Relaxed structures: amorphous Ge18As12Te46.9Se23.1

A learned potential made each cell by melting and quenching, and set its density. DFT then relaxed only the atoms.

A cell of the glass (As10Ge14Se18Te37), relaxed in r2SCAN-D3:
79
Lattice="13.8707 0 0 0 13.8707 0 0 0 13.8707" pbc="T T T"
As 0.525 11.931 0.259
Ge 5.154 9.003 0.683
Te 4.781 6.417 0.799
As 3.611 10.935 0.94
Te 0.142 1.739 1.017
Se 6.5 3.317 1.339
Ge 13.342 9.962 1.289
Ge 8.136 1.572 1.714
Ge 8.34 4.71 1.787
Te 1.464 8.39 2.061
Se 9.972 3.033 2.234
Te 0.855 4.204 2.253
Ge 9.69 7.605 2.268
Se 4.046 1.068 2.411
Ge 0.285 13.286 2.355
Te 9.546 10.196 2.459
Ge 5.611 13.104 2.458
Se 6.141 9.332 2.845
Se 11.769 6.703 2.973
Te 11.968 0.476 3.081
As 11.967 10.632 3.246
As 4.469 11.045 3.318
Se 7.979 6.403 3.417
Se 7.624 0.073 3.492
Se 1.684 12.649 4.182
Ge 12.377 8.532 4.401
Ge 3.217 0.609 4.564
Te 0.115 3.654 4.785
Te 1.061 8.684 4.808
Se 4.653 6.667 4.905
Se 7.372 9.472 5.586
Se 6.592 3.842 5.663
Te 2.471 2.73 5.866
Te 4.986 13.543 6.237
Ge 5.433 8.335 6.469
Te 9.984 2.854 6.786
As 4.837 5.123 6.752
Te 9.97 5.634 6.757
Te 11.3 8.775 6.776
Se 9.364 12.877 6.811
Te 11.936 12.723 6.949
Se 3.762 9.848 7.025
As 7.42 2.301 7.303
Te 13.544 7.322 7.708
Te 8.302 10.703 7.704
Te 1.442 12.291 7.675
Te 12.999 3.579 8.228
Se 5.988 6.748 8.159
As 3.337 0.187 8.267
Te 1.512 4.644 9.224
Ge 10.331 6.086 9.325
Te 6.864 3.735 9.49
Te 3.23 8.713 9.488
As 12.293 12.676 9.591
As 12.365 7.416 10.006
Te 8.613 8.022 10.047
Te 1.31 10.69 10.007
Te 10.672 10.672 10.13
Te 4.485 12.541 10.113
Te 7.074 13.428 10.065
Te 10.638 0.7 10.255
Ge 12.796 2.117 10.384
Te 9.454 4.042 10.76
Ge 13.812 5.707 11.003
Te 1.106 0.77 11.058
Te 7.216 1.663 11.85
Te 5.262 5.788 12.052
Te 12.294 3.929 12.229
Ge 7.383 7.298 12.211
Te 2.135 8.674 12.336
As 10.62 10.726 12.827
Te 2.173 2.484 12.872
Se 1.042 6.441 12.95
Se 6.837 9.489 12.921
Te 12.2 12.838 13.059
Se 12.134 8.925 13.373
Se 8.475 0.179 13.729
Te 9.448 6.318 13.775
Te 5.57 12.508 13.826

A cell of the glass (As10Ge15Se19Te38), relaxed in r2SCAN-D3:
82
Lattice="14.0396 0 0 0 14.0396 0 0 0 14.0396" pbc="T T T"
As 9.074 7.738 0.068
Se 3.227 2.48 0.214
Te 8.939 10.369 0.188
Te 9.638 13.898 0.592
Te 13.702 1.298 0.926
Te 3.69 9.444 0.905
As 5.28 12.613 1.374
As 1.166 9.759 1.516
Te 7.046 2.662 1.787
Ge 3.861 3.908 2.215
Te 10.797 4.864 2.21
Te 10.602 7.61 2.168
Se 6.814 6.679 2.347
Te 7.186 10.985 2.258
Te 1.761 5.615 2.353
Ge 5.73 0.6 2.762
As 11.942 1.735 2.801
Se 11.437 10.966 3.015
Te 1.272 11.874 3.03
Te 10.571 13.383 3.446
Ge 6.8 4.628 3.578
Te 3.4 1.455 3.675
As 3.426 7.1 3.672
Se 13.637 2.303 4.313
Ge 9.193 4.612 4.273
Te 7.342 7.975 4.512
Ge 13.372 10.782 4.454
Te 13.365 8.143 4.688
Se 6.574 13.8 4.84
Te 4.173 11.235 4.988
Te 4.713 5.083 5.149
Te 9.704 2.387 5.493
Te 9.617 6.678 5.738
Te 1.84 7.634 5.817
Ge 4.862 1.096 5.917
Te 8.543 10.633 5.897
Ge 12.15 3.101 6.036
Se 12.394 5.396 6.342
As 2.165 10.291 6.351
Te 12.527 12.264 6.428
Ge 6.042 10.628 6.734
Te 6.196 2.977 7.022
Se 1.875 3.954 7.06
Se 3.356 0.29 7.486
Te 5.268 8.276 7.557
Se 12.787 1.784 7.919
Se 9.659 13.96 8.01
Ge 8.595 11.807 8.221
Te 10.759 8.863 8.251
Ge 3.626 2.648 8.5
Se 6.272 12.162 8.586
Ge 0.23 3.5 8.656
Te 3.247 9.782 8.669
Te 13.965 11.691 8.657
Te 13.298 8.97 9.138
As 8.046 1.033 9.406
Te 12.566 5.321 9.488
Te 9.374 3.231 9.578
Se 3.516 5.853 9.828
Se 9.542 10.386 9.904
Se 7.368 6.142 10.086
Te 1.452 2.354 10.663
Se 5.799 2.761 11.061
Te 11.752 0.67 11.241
Ge 5.349 6.662 11.182
As 7.745 4.197 11.471
As 2.242 4.742 11.549
Se 5.086 8.984 11.597
Te 3.987 12.74 11.625
Te 9.18 13.698 11.632
Se 1.39 9.865 11.699
Te 12.464 4.421 12.155
Te 10.972 8.222 12.268
Ge 4.235 3.774 12.607
As 3.008 8.347 12.682
Te 6.039 13.725 13.192
Te 13.084 6.837 13.296
Se 5.362 5.716 13.384
Te 2.019 13.479 13.421
Se 12.5 11.456 13.455
Ge 0.802 11.177 13.581
Ge 12.078 13.801 13.631

A cell of the glass (As10Ge15Se19Te39), relaxed in r2SCAN-D3:
83
Lattice="14.1043 0 0 0 14.1043 0 0 0 14.1043" pbc="T T T"
Te 0.028 2.981 0.329
Se 8.885 13.153 0.269
Ge 2.347 10.208 0.379
Te 5.817 11.897 0.393
Se 3.559 1.237 0.504
Se 12.651 7.405 0.705
Ge 7.609 8.458 0.763
Se 5.309 4.325 1.043
Se 5.275 7.96 1.003
Te 12.609 12.261 1.234
As 8.813 6.397 1.409
As 4.439 10.135 1.714
Se 10.704 1.825 1.915
Te 2.975 4.199 2.047
Ge 10.51 13.617 1.954
Se 8.358 10.299 2.072
Te 0.92 9.871 2.509
Se 10.255 7.218 3.125
Te 12.25 4.512 3.402
Te 2.111 12.219 3.412
Se 0.142 1.323 3.495
As 13.765 13.124 3.6
As 11.955 2.022 4.046
Te 1.188 6.215 3.957
Ge 9.071 9.081 3.954
Te 4.091 1.315 4.196
Te 6.99 5.74 4.427
Te 3.653 7.419 4.406
Te 9.883 12.979 4.425
Te 6.612 0.305 4.498
Te 6.033 11.675 4.578
Te 11.033 10.548 4.878
Se 13.794 7.854 5.236
Te 7.126 8.269 5.516
Te 8.731 4.09 5.788
As 11.153 5.128 5.761
Te 4.226 11.601 6.594
Te 3.36 1.649 6.846
Te 12.099 3.078 7.013
As 4.912 3.762 7.036
Te 3.65 7.828 7.094
Te 0.438 12.402 7.087
Ge 14.004 7.259 7.539
Te 0.885 4.791 7.731
Te 8.319 11.173 7.789
Se 9.821 0.719 8.037
Ge 3.41 5.412 8.162
Se 11.769 7.841 8.276
Te 12.221 12.098 8.553
Te 5.842 10.712 8.779
Se 0.985 8.915 8.927
Te 6.131 2.703 9.091
Te 6.905 7.032 9.068
Te 1.968 12.072 9.332
As 8.301 13.339 9.293
Ge 12.871 9.674 9.402
Se 9.886 4.506 9.544
Ge 10.152 2.186 9.857
Ge 7.561 4.696 9.949
Te 2.254 0.605 10.282
Te 12.677 1.993 10.641
As 3.459 5.943 10.596
Se 9.727 12.084 10.78
Te 13.539 5.875 11.102
Te 4.776 14.048 11.065
As 5.633 6.91 11.402
Te 9.799 7.573 11.51
Se 8.824 1.544 11.732
Te 3.091 3.691 11.909
Te 12.71 10.134 11.953
Se 6.927 5.046 12.26
Ge 10.092 13.753 12.441
Te 8.1 9.484 12.523
Ge 12.659 3.927 12.564
Ge 13.735 7.889 12.75
Te 12.624 0.059 12.89
Te 2.233 8.168 12.935
Se 1.838 12.219 13.278
As 5.139 2.661 13.412
Se 10.493 4.263 13.395
Ge 3.931 13.312 13.413
Ge 10.586 6.616 13.791
Ge 1.65 5.035 13.925

A cell of the glass (As10Ge15Se19Te39), relaxed in r2SCAN-D3:
83
Lattice="14.1043 0 0 0 14.1043 0 0 0 14.1043" pbc="T T T"
Te 8.662 6.635 0.107
Te 2.554 12.313 0.187
As 13.488 0.831 0.402
Se 4.681 5.563 0.455
Te 8.135 10.283 0.697
Te 12.48 4.884 0.842
Te 5.463 9.587 0.87
Te 10.015 2.277 0.96
Te 14.032 12.461 0.992
Se 10.631 12.4 1.061
As 8.268 12.877 1.234
Se 5.029 0.295 1.55
As 6.045 2.446 1.658
Te 0.657 6.067 1.729
Ge 13.58 8.369 1.754
As 2.736 0.965 1.883
Ge 5.529 7.218 2.047
Se 11.232 8.276 2.235
Te 7.835 6.242 2.692
Se 2.917 3.124 2.908
Se 0.438 9.945 3.258
Te 7.743 2.186 3.621
Se 3.786 6.917 3.633
Te 11.617 1.31 4.006
Te 2.155 13.592 4.02
As 11.414 9.845 4.166
Te 8.28 12.702 4.476
Te 11.559 5.819 4.6
As 3.589 9.041 4.721
Ge 4.038 2.78 4.986
Se 6.238 3.761 5.017
Te 8.95 10.128 5.16
Te 1.077 8.497 5.315
Te 4.387 0.218 5.402
Te 13.752 2.361 5.69
Ge 10.311 13.892 5.685
Te 12.451 12.426 5.894
Te 11.842 8.169 6.23
Ge 12.011 4.201 6.569
Te 2.473 3.875 6.74
Te 9.568 3.296 6.816
Ge 4.202 8.324 7.031
Te 5.624 6.137 7.195
Te 8.17 7.194 7.257
Se 9.638 0.924 7.701
Se 2.229 7.342 8.05
Te 1.148 11.415 7.995
Te 13.487 0.943 8.237
Ge 3.306 1.674 8.211
Se 5.527 9.909 8.21
Te 12.059 10.947 8.219
Se 13.002 5.104 8.539
Te 5.732 2.848 8.65
Te 9.288 11.297 8.824
Ge 1.255 9.199 9.211
As 4.144 11.339 9.561
Ge 12.821 3.025 9.749
Te 8.899 6.84 9.893
Te 5.971 0.239 10.104
Se 13.303 8.448 10.124
Te 3.484 3.35 10.4
Se 12.931 13.534 10.708
Te 10.605 2.872 10.965
As 5.595 6.754 11.105
Se 7.357 8.436 11.132
Te 2.782 9.827 11.246
As 10.561 13.924 11.406
Te 10.056 11.209 11.459
Te 5.756 11.791 11.581
Te 0.552 3.22 11.678
Se 1.989 6.291 11.841
Te 2.494 13.581 11.801
Ge 4.607 1.447 12.11
Se 7.091 3.374 12.136
Ge 0.203 0.716 12.203
Ge 14.029 7.511 12.217
Te 12.098 5.794 12.304
As 3.8 7.687 12.667
Se 7.875 13.884 13.048
Ge 6.554 5.541 13.057
Se 13.964 9.362 13.709
Ge 11.155 0.247 13.821
Ge 7.687 1.959 13.99

A cell of the glass (As10Ge14Se19Te38), relaxed in r2SCAN-D3:
81
Lattice="13.9938 0 0 0 13.9938 0 0 0 13.9938" pbc="T T T"
Te 9.592 7.608 0.219
Se 7.72 3.795 0.34
Ge 12.979 1.197 0.367
Te 5.336 3.067 0.609
Te 5.875 0.366 0.703
Te 5.313 7.456 0.736
Ge 7.486 8.975 0.743
Te 13.104 7.222 0.903
As 1.596 7.6 1.665
Te 11.122 11.773 2.199
As 13.066 4.982 2.282
Te 0.679 9.913 2.398
Se 10.725 4.558 2.534
Te 3.309 10.936 2.63
Ge 9.668 6.701 2.722
Te 13.053 1.636 2.934
Te 7.426 9.949 3.127
Te 4.415 8.538 3.208
Se 3.349 5.004 3.427
Te 2.871 1.202 3.545
Te 5.42 0.134 3.553
Se 7.659 5.81 3.786
Te 13.032 12.964 3.781
As 6.882 2.432 3.943
Ge 9.901 10.184 3.863
As 1.836 6.85 4.098
Se 10.957 8.062 4.209
Te 13.544 5.839 4.691
Te 9.042 1.332 4.911
Ge 3.413 3.312 5.085
Te 7.513 7.189 5.897
As 7.14 12.028 5.96
Se 12.2 2.789 6.114
As 2.104 9.558 6.1
Te 5.748 3.022 6.208
As 9.912 3.526 6.248
Te 9.456 10.882 6.324
As 5.559 10.136 6.467
Se 0.959 13.927 6.487
Te 13.574 10.292 6.613
Se 1.761 3.694 6.731
Te 3.506 11.678 6.882
Te 9.855 6.914 7.337
Te 2.333 7.641 7.893
Ge 13.676 12.535 7.949
Ge 1.633 1.672 7.981
Se 11.468 13.306 8.09
Ge 11.952 1.692 8.235
Te 7.194 13.344 8.19
Se 6.247 9.353 8.596
Se 3.751 0.865 8.721
Te 9.811 3.09 8.895
Ge 0.587 9.042 9.369
Te 4.874 4.388 9.47
Te 8.548 5.865 9.512
Se 13.93 2.079 9.556
Ge 6.497 11.394 9.792
Te 12.569 7.324 10.05
Se 0.7 12.407 10.083
As 11.34 9.616 10.216
Se 1.287 5.106 10.575
Ge 4.308 2.17 10.661
Te 8.934 8.769 10.912
Te 4.284 12.144 10.935
Te 10.964 0.185 11.22
Te 5.251 6.381 11.293
As 8.348 11.299 11.444
Te 6.533 0.935 11.568
Ge 12.922 12.495 11.692
Te 8.104 3.21 11.824
Ge 2.711 6.433 11.965
Se 2.562 1.619 12.203
Te 1.751 8.848 12.152
Se 12.148 10.356 12.382
Ge 1.365 3.653 12.46
Te 4.342 9.981 12.69
Se 13.118 3.211 13.069
Se 7.209 11.084 13.552
Te 0.419 13.134 13.723
Te 10.514 0.585 13.902
Se 2.452 5.121 13.986

A cell of the glass (As10Ge15Se19Te39), relaxed in r2SCAN-D3:
83
Lattice="14.1043 0 0 0 14.1043 0 0 0 14.1043" pbc="T T T"
As 2.788 5.322 0.571
Te 5.425 5.445 0.639
Ge 0.566 9.032 0.689
Te 10.355 10.101 0.715
Te 2.548 11.062 0.663
Te 5.002 9.622 0.777
Se 9.157 6.058 0.933
Se 5.332 13.584 0.978
Se 13.124 5.975 1.116
Ge 5.373 1.866 1.174
Ge 11.09 4.727 1.439
As 2.045 0.879 1.651
Ge 7.612 13.876 1.655
Te 12.561 0.392 1.772
Se 7.46 2.06 2.355
Se 0.143 2.154 2.449
Te 12.609 10.345 2.356
Se 3.522 2.6 2.472
Se 2.208 6.302 2.71
As 13.919 12.594 2.964
Se 8.505 12.322 3.119
Te 5.969 10.283 3.247
As 4.362 6.805 3.621
Te 10.903 3.596 3.779
Te 9.169 7.571 4.434
Te 3.269 13.047 4.374
Te 3.8 9.141 4.621
Te 9.885 14.041 5.018
Te 13.208 6.863 5.135
Ge 10.839 5.759 5.226
Se 6.406 4.524 5.26
Te 5.401 0.286 5.418
Te 13.41 13.331 5.417
Te 2.594 3.784 5.773
As 4.406 5.709 5.884
Te 12.615 9.387 6.189
Te 1.601 12.179 6.396
Ge 10.046 8.858 6.483
Se 8.346 10.539 6.507
Te 10.679 1.885 6.948
Ge 4.315 2.18 6.874
Ge 9.399 12.571 7.148
Te 6.535 3.433 7.54
Te 2.197 7.923 7.458
Te 10.038 4.967 7.585
Se 4.915 11.232 7.557
Te 13.39 2 7.663
Ge 4.377 9.069 8.418
Se 6.394 7.757 8.532
Te 11.568 11.854 8.549
Te 7.419 13.858 8.461
Te 10.169 7.502 8.746
Te 2.893 1.248 8.817
As 6.331 11.477 9.52
Te 0.614 8.116 9.666
Te 3.905 5.278 10.133
Te 9.236 0.943 10.292
Te 12.958 1.738 10.324
Se 4.876 1.056 10.43
Te 1.351 12.396 10.392
Ge 13.031 13.254 10.362
As 5.71 7.138 10.781
Te 9.869 10.301 10.75
Te 4.197 9.408 11.019
Te 8.186 4.744 11.134
Ge 1.827 6.378 11.236
Te 4.808 12.706 11.251
Se 0.554 4.424 11.753
Se 11.577 6.812 11.824
As 7.582 0.887 12.323
Se 13.808 9.642 12.501
Se 12.105 13.029 12.55
Te 8.234 8.896 12.639
Ge 9.374 6.525 12.686
Ge 11.688 10.641 12.668
Ge 12.794 5.145 12.996
Te 2.038 1.111 13.145
Ge 0.976 12.745 13.103
As 7.869 3.203 13.252
As 5.383 3.279 13.26
Se 2.472 7.382 13.309
Te 11.364 3.033 13.551
Se 8.98 13.73 13.8
